Relaxed structures: NaLi3Be2S4

In NaLi3Be2S4, a fraction x of the S atoms was replaced by Te. Every composition used one cell of 10 atoms with 4 of these sites, and the atoms and the lattice relaxed.

NaLi3Be2S4 (Cm), relaxed in optPBE-vdW (VASP):
{"group": "Cm", "cell": {"a": 11.763, "b": 5.363, "c": 5.804, "beta": 119.47}, "sites": [["Be", "4b", 0.4992, 0.2497, 0.9994], ["Li", "2a", 0.1374, 0, 0.7879], ["Li", "2a", 0.3528, 0, 0.4981], ["Li", "2a", 0.3631, 0.5, 0.2151], ["Na", "2a", 0.1448, 0.5, 0.4929], ["S", "2a", 0.1071, 0, 0.3227], ["S", "2a", 0.1178, 0.5, 0.93], ["S", "2a", 0.3772, 0, 0.0788], ["S", "2a", 0.4015, 0.5, 0.6756]]}

NaLi3Be2S4 (Cm), relaxed in r2SCAN+rVV10 (our DFT code):
{"group": "Cm", "cell": {"a": 11.717, "b": 5.3, "c": 5.745, "beta": 119.28}, "sites": [["Be", "4b", 0.4992, 0.2497, 0.9995], ["Li", "2a", 0.1376, 0, 0.7909], ["Li", "2a", 0.353, 0, 0.501], ["Li", "2a", 0.3627, 0.5, 0.2124], ["Na", "2a", 0.1448, 0.5, 0.4904], ["S", "2a", 0.1072, 0, 0.323], ["S", "2a", 0.1179, 0.5, 0.9291], ["S", "2a", 0.3777, 0, 0.0794], ["S", "2a", 0.4007, 0.5, 0.6747]]}

NaLi3Be2S4 (Cm), relaxed in HISS (our DFT code):
{"group": "Cm", "cell": {"a": 11.687, "b": 5.326, "c": 5.764, "beta": 119.46}, "sites": [["Be", "4b", 0.4994, 0.2495, 0.9996], ["Li", "2a", 0.1379, 0, 0.788], ["Li", "2a", 0.3509, 0, 0.4951], ["Li", "2a", 0.3627, 0.5, 0.216], ["Na", "2a", 0.1455, 0.5, 0.4943], ["S", "2a", 0.1058, 0, 0.3205], ["S", "2a", 0.1177, 0.5, 0.9322], ["S", "2a", 0.378, 0, 0.0769], ["S", "2a", 0.4027, 0.5, 0.6778]]}

NaLi3Be2TeS3 (Cm), relaxed in PBEsol (our DFT code):
{"group": "Cm", "cell": {"a": 12.018, "b": 5.445, "c": 6.237, "beta": 118.35}, "sites": [["Be", "4b", 0.492, 0.2655, 0.9963], ["Li", "2a", 0.1389, 0, 0.4921], ["Li", "2a", 0.3275, 0, 0.0828], ["Li", "2a", 0.3919, 0.5, 0.5091], ["Na", "2a", 0.1442, 0.5, 0.8288], ["S", "2a", 0.0925, 0, 0.874], ["S", "2a", 0.3804, 0, 0.7431], ["S", "2a", 0.4013, 0.5, 0.1311], ["Te", "2a", 0.1393, 0.5, 0.3462]]}

NaLi3Be2TeS3 (Cm), relaxed in r2SCAN (our DFT code):
{"group": "Cm", "cell": {"a": 12.092, "b": 5.509, "c": 6.299, "beta": 118.2}, "sites": [["Be", "4b", 0.4919, 0.2661, 0.997], ["Li", "2a", 0.1423, 0, 0.495], ["Li", "2a", 0.3242, 0, 0.0759], ["Li", "2a", 0.3913, 0.5, 0.504], ["Na", "2a", 0.144, 0.5, 0.8313], ["S", "2a", 0.0906, 0, 0.8722], ["S", "2a", 0.383, 0, 0.7498], ["S", "2a", 0.4015, 0.5, 0.129], ["Te", "2a", 0.1394, 0.5, 0.3487]]}

NaLi3Be2TeS3 (Cm), relaxed in r2SCAN+rVV10 (our DFT code):
{"group": "Cm", "cell": {"a": 12.053, "b": 5.478, "c": 6.236, "beta": 118.15}, "sites": [["Be", "4b", 0.4917, 0.2658, 0.9953], ["Li", "2a", 0.1412, 0, 0.4962], ["Li", "2a", 0.3266, 0, 0.0826], ["Li", "2a", 0.391, 0.5, 0.5059], ["Na", "2a", 0.1442, 0.5, 0.8322], ["S", "2a", 0.0922, 0, 0.8724], ["S", "2a", 0.3822, 0, 0.7435], ["S", "2a", 0.4004, 0.5, 0.1278], ["Te", "2a", 0.1389, 0.5, 0.349]]}

NaLi3Be2TeS3 (Cm), relaxed in HISS (our DFT code):
{"group": "Cm", "cell": {"a": 12.036, "b": 5.506, "c": 6.327, "beta": 118.49}, "sites": [["Be", "4b", 0.4919, 0.266, 0.9988], ["Li", "2a", 0.1432, 0, 0.4931], ["Li", "2a", 0.3214, 0, 0.0716], ["Li", "2a", 0.3924, 0.5, 0.5017], ["Na", "2a", 0.1439, 0.5, 0.8281], ["S", "2a", 0.0888, 0, 0.8727], ["S", "2a", 0.3825, 0, 0.7558], ["S", "2a", 0.4034, 0.5, 0.1318], ["Te", "2a", 0.1407, 0.5, 0.3476]]}

NaLi3Be2Te2S2 (Cm), unstable to distortion according to a learned potential, relaxed in PBEsol (our DFT code):
{"group": "Cm", "cell": {"a": 12.497, "b": 5.642, "c": 6.093, "beta": 118.35}, "sites": [["Be", "4b", 0.0223, 0.2501, 0.0229], ["Li", "2a", 0.1284, 0, 0.7385], ["Li", "2a", 0.3359, 0, 0.5244], ["Li", "2a", 0.3597, 0.5, 0.1662], ["Na", "2a", 0.1308, 0.5, 0.5102], ["S", "2a", 0.1087, 0, 0.3116], ["S", "2a", 0.127, 0.5, 0.964], ["Te", "2a", 0.3696, 0, 0.0862], ["Te", "2a", 0.3953, 0.5, 0.653]]}

NaLi3Be2Te2S2 (Cm), unstable to distortion according to a learned potential, relaxed in r2SCAN (our DFT code):
{"group": "Cm", "cell": {"a": 12.621, "b": 5.7, "c": 6.2, "beta": 118.77}, "sites": [["Be", "4b", 0.0236, 0.2498, 0.0253], ["Li", "2a", 0.1292, 0, 0.7329], ["Li", "2a", 0.3342, 0, 0.5128], ["Li", "2a", 0.3553, 0.5, 0.1711], ["Na", "2a", 0.1321, 0.5, 0.5127], ["S", "2a", 0.1087, 0, 0.3109], ["S", "2a", 0.1249, 0.5, 0.9637], ["Te", "2a", 0.3709, 0, 0.0882], ["Te", "2a", 0.3975, 0.5, 0.6571]]}

NaLi3Be2Te2S2 (Cm), unstable to distortion according to a learned potential, relaxed in optPBE-vdW (VASP):
{"group": "Cm", "cell": {"a": 12.619, "b": 5.736, "c": 6.235, "beta": 118.9}, "sites": [["Be", "4b", 0.0241, 0.2498, 0.0257], ["Li", "2a", 0.1284, 0, 0.7289], ["Li", "2a", 0.3352, 0, 0.514], ["Li", "2a", 0.3568, 0.5, 0.172], ["Na", "2a", 0.131, 0.5, 0.5154], ["S", "2a", 0.1091, 0, 0.3115], ["S", "2a", 0.1254, 0.5, 0.9636], ["Te", "2a", 0.3695, 0, 0.0875], ["Te", "2a", 0.3965, 0.5, 0.6556]]}

NaLi3Be2Te2S2 (Cm), unstable to distortion according to a learned potential, relaxed in r2SCAN+rVV10 (our DFT code):
{"group": "Cm", "cell": {"a": 12.567, "b": 5.666, "c": 6.156, "beta": 118.65}, "sites": [["Be", "4b", 0.0233, 0.2497, 0.0247], ["Li", "2a", 0.1289, 0, 0.7349], ["Li", "2a", 0.3355, 0, 0.5178], ["Li", "2a", 0.356, 0.5, 0.1689], ["Na", "2a", 0.1316, 0.5, 0.5111], ["S", "2a", 0.1094, 0, 0.3125], ["S", "2a", 0.1254, 0.5, 0.9618], ["Te", "2a", 0.3704, 0, 0.0887], ["Te", "2a", 0.3961, 0.5, 0.6548]]}

NaLi3Be2Te2S2 (Cm), unstable to distortion according to a learned potential, relaxed in HISS (our DFT code):
{"group": "Cm", "cell": {"a": 12.548, "b": 5.696, "c": 6.209, "beta": 118.96}, "sites": [["Be", "4b", 0.024, 0.25, 0.0262], ["Li", "2a", 0.1294, 0, 0.7278], ["Li", "2a", 0.3325, 0, 0.5059], ["Li", "2a", 0.3553, 0.5, 0.1745], ["Na", "2a", 0.1323, 0.5, 0.5182], ["S", "2a", 0.1077, 0, 0.3091], ["S", "2a", 0.1253, 0.5, 0.9675], ["Te", "2a", 0.3706, 0, 0.0856], ["Te", "2a", 0.3988, 0.5, 0.659]]}

NaLi3Be2Te3S (Cm), relaxed in PBEsol (our DFT code):
{"group": "Cm", "cell": {"a": 12.841, "b": 5.857, "c": 6.221, "beta": 117.97}, "sites": [["Be", "4b", 0.0093, 0.267, 0.9983], ["Li", "2a", 0.1304, 0, 0.7957], ["Li", "2a", 0.3411, 0.5, 0.1524], ["Li", "2a", 0.3814, 0, 0.5558], ["Na", "2a", 0.131, 0.5, 0.5011], ["S", "2a", 0.1075, 0.5, 0.9184], ["Te", "2a", 0.1276, 0, 0.33], ["Te", "2a", 0.3713, 0, 0.0909], ["Te", "2a", 0.3912, 0.5, 0.6589]]}

NaLi3Be2Te3S (Cm), relaxed in r2SCAN (our DFT code):
{"group": "Cm", "cell": {"a": 12.964, "b": 5.926, "c": 6.356, "beta": 118.51}, "sites": [["Be", "4b", 0.0103, 0.2671, 0.9993], ["Li", "2a", 0.1316, 0, 0.7855], ["Li", "2a", 0.336, 0.5, 0.1614], ["Li", "2a", 0.3801, 0, 0.5478], ["Na", "2a", 0.1325, 0.5, 0.5048], ["S", "2a", 0.1053, 0.5, 0.9165], ["Te", "2a", 0.127, 0, 0.3297], ["Te", "2a", 0.3733, 0, 0.0925], ["Te", "2a", 0.3936, 0.5, 0.6631]]}

NaLi3Be2Te3S (Cm), relaxed in r2SCAN+rVV10 (our DFT code):
{"group": "Cm", "cell": {"a": 12.908, "b": 5.883, "c": 6.307, "beta": 118.38}, "sites": [["Be", "4b", 0.0103, 0.2669, 0.9993], ["Li", "2a", 0.1311, 0, 0.7882], ["Li", "2a", 0.3369, 0.5, 0.1581], ["Li", "2a", 0.3805, 0, 0.5495], ["Na", "2a", 0.1319, 0.5, 0.5036], ["S", "2a", 0.1065, 0.5, 0.9168], ["Te", "2a", 0.1277, 0, 0.3318], ["Te", "2a", 0.3726, 0, 0.0928], ["Te", "2a", 0.3922, 0.5, 0.6607]]}

NaLi3Be2Te3S (Cm), relaxed in HISS (our DFT code):
{"group": "Cm", "cell": {"a": 12.902, "b": 5.921, "c": 6.366, "beta": 118.84}, "sites": [["Be", "4b", 0.0106, 0.2666, 0.9999], ["Li", "2a", 0.132, 0, 0.7797], ["Li", "2a", 0.3325, 0.5, 0.1646], ["Li", "2a", 0.3804, 0, 0.5449], ["Na", "2a", 0.1334, 0.5, 0.5095], ["S", "2a", 0.1046, 0.5, 0.9176], ["Te", "2a", 0.1274, 0, 0.328], ["Te", "2a", 0.3736, 0, 0.091], ["Te", "2a", 0.395, 0.5, 0.6649]]}

NaLi3Be2Te4 (Cm), relaxed in PBEsol (our DFT code):
{"group": "Cm", "cell": {"a": 13.191, "b": 6.02, "c": 6.388, "beta": 118.25}, "sites": [["Be", "4b", 0.4985, 0.2503, 0], ["Li", "2a", 0.1258, 0, 0.7919], ["Li", "2a", 0.3713, 0, 0.5399], ["Li", "2a", 0.3745, 0.5, 0.2053], ["Na", "2a", 0.131, 0.5, 0.4616], ["Te", "2a", 0.1184, 0, 0.3335], ["Te", "2a", 0.1246, 0.5, 0.9256], ["Te", "2a", 0.3695, 0, 0.079], ["Te", "2a", 0.3879, 0.5, 0.6632]]}

NaLi3Be2Te4 (Cm), relaxed in r2SCAN (our DFT code):
{"group": "Cm", "cell": {"a": 13.312, "b": 6.135, "c": 6.489, "beta": 118.5}, "sites": [["Be", "4b", 0.4988, 0.2499, 0.001], ["Li", "2a", 0.1282, 0, 0.7888], ["Li", "2a", 0.3687, 0, 0.5314], ["Li", "2a", 0.3719, 0.5, 0.2097], ["Na", "2a", 0.1334, 0.5, 0.4623], ["Te", "2a", 0.1159, 0, 0.3323], ["Te", "2a", 0.1216, 0.5, 0.922], ["Te", "2a", 0.3723, 0, 0.0828], ["Te", "2a", 0.3904, 0.5, 0.6687]]}

NaLi3Be2Te4 (Cm), relaxed in optPBE-vdW (VASP):
{"group": "Cm", "cell": {"a": 13.308, "b": 6.169, "c": 6.533, "beta": 118.74}, "sites": [["Be", "4b", 0.4987, 0.2501, 0.0011], ["Li", "2a", 0.1269, 0, 0.7844], ["Li", "2a", 0.3701, 0, 0.5303], ["Li", "2a", 0.3733, 0.5, 0.2126], ["Na", "2a", 0.1319, 0.5, 0.4641], ["Te", "2a", 0.1175, 0, 0.3345], ["Te", "2a", 0.1227, 0.5, 0.9232], ["Te", "2a", 0.3705, 0, 0.082], ["Te", "2a", 0.3897, 0.5, 0.6667]]}

NaLi3Be2Te4 (Cm), relaxed in r2SCAN+rVV10 (our DFT code):
{"group": "Cm", "cell": {"a": 13.254, "b": 6.076, "c": 6.446, "beta": 118.42}, "sites": [["Be", "4b", 0.4988, 0.2501, 0.0009], ["Li", "2a", 0.1276, 0, 0.7896], ["Li", "2a", 0.3693, 0, 0.5334], ["Li", "2a", 0.3725, 0.5, 0.2084], ["Na", "2a", 0.1325, 0.5, 0.4613], ["Te", "2a", 0.1173, 0, 0.3345], ["Te", "2a", 0.1229, 0.5, 0.9221], ["Te", "2a", 0.3713, 0, 0.0831], ["Te", "2a", 0.389, 0.5, 0.6658]]}

NaLi3Be2Te4 (Cm), relaxed in HISS (our DFT code):
{"group": "Cm", "cell": {"a": 13.231, "b": 6.138, "c": 6.491, "beta": 118.71}, "sites": [["Be", "4b", 0.499, 0.2497, 0.0014], ["Li", "2a", 0.1289, 0, 0.7854], ["Li", "2a", 0.367, 0, 0.5252], ["Li", "2a", 0.3711, 0.5, 0.2127], ["Na", "2a", 0.1341, 0.5, 0.4673], ["Te", "2a", 0.1152, 0, 0.3303], ["Te", "2a", 0.1216, 0.5, 0.925], ["Te", "2a", 0.3723, 0, 0.0805], ["Te", "2a", 0.392, 0.5, 0.6709]]}
